Relaxed structures: Al0.5Ga0.5As0.25Sb0.75/InP on InP(001)

Each layer is strained to the substrate's lattice, and an alloy is one quasirandom cell.

A superlattice of the two layers (Al10As5Ga14In24P24Sb19), relaxed in r2SCAN:
96
Lattice="8.3226 0 0 0 8.3226 0 0 0 36.0697" pbc="T T T"
Al 8.31 0.021 0.741
Ga 4.162 4.163 0.709
Ga 4.174 8.318 0.742
Ga 8.318 4.134 0.761
Sb 2.091 0.031 2.307
Sb 2.099 4.137 2.296
Sb 6.219 4.139 2.31
Sb 6.232 0.022 2.364
Ga 2.075 6.242 3.81
Al 2.183 2.086 3.936
Ga 6.248 6.214 3.864
Ga 6.149 2.109 3.954
Sb 0.009 2.107 5.44
As 4.149 2.121 5.413
Sb 0.025 6.211 5.424
Sb 4.139 6.227 5.382
Al 4.16 0.109 6.821
Ga 4.097 4.097 6.916
Al 0.001 8.318 6.982
Al 0.127 4.16 7.078
Sb 2.141 0.009 8.487
Sb 6.182 0.011 8.491
As 2.166 4.144 8.477
Sb 6.204 4.149 8.479
Al 2.198 2.184 9.975
Al 2.206 6.131 9.956
Ga 6.124 6.232 10.044
Al 6.123 2.089 10.085
Sb 0.027 2.111 11.478
As 4.131 2.099 11.498
Sb 0.014 6.214 11.482
As 4.139 6.221 11.482
Ga 4.159 4.168 12.889
Ga 4.133 8.314 12.861
Al 0.018 0.016 13.035
Ga 8.317 4.148 13.081
Sb 6.177 0.027 14.515
Sb 2.138 0.028 14.554
Sb 2.137 4.137 14.552
Sb 6.179 4.139 14.554
Ga 2.103 6.241 16.07
Ga 6.212 6.252 16.064
Al 2.226 2.083 16.199
Ga 6.102 2.074 16.169
Sb 8.309 2.077 17.59
Sb 4.16 6.244 17.64
Sb 8.316 6.244 17.595
As 4.167 2.078 17.68
In 8.315 0.006 19.405
In 4.162 0.067 19.363
In 4.164 4.093 19.36
In 8.314 4.154 19.4
P 2.088 4.143 20.846
P 2.088 0.017 20.85
P 6.227 0.015 20.857
P 6.228 4.146 20.856
In 2.075 2.081 22.341
In 6.241 2.081 22.345
In 2.092 6.241 22.307
In 6.224 6.241 22.314
P 4.157 2.08 23.806
P 8.321 2.08 23.808
P 4.156 6.241 23.796
P 8.321 6.241 23.77
In 4.158 4.163 25.268
In 8.32 4.169 25.261
In 4.158 8.32 25.268
In 8.32 8.314 25.261
P 2.077 4.163 26.732
P 6.241 4.163 26.732
P 2.077 8.319 26.733
P 6.241 8.319 26.733
In 2.078 2.08 28.199
In 6.24 2.08 28.201
In 2.079 6.241 28.202
In 6.239 6.241 28.203
P 4.158 2.08 29.672
P 8.322 2.081 29.667
P 4.158 6.24 29.67
P 8.321 6.24 29.667
In 0 4.161 31.135
In 4.157 4.163 31.142
In 0 8.321 31.132
In 4.158 8.319 31.14
P 2.076 4.164 32.612
P 6.243 4.164 32.602
P 2.075 8.317 32.606
P 6.244 8.318 32.599
In 2.076 2.077 34.069
In 6.245 2.079 34.058
In 2.064 6.243 34.086
In 6.257 6.241 34.073
P 4.166 2.073 35.54
P 8.316 2.078 35.548
P 4.167 6.248 35.542
P 8.314 6.24 35.595
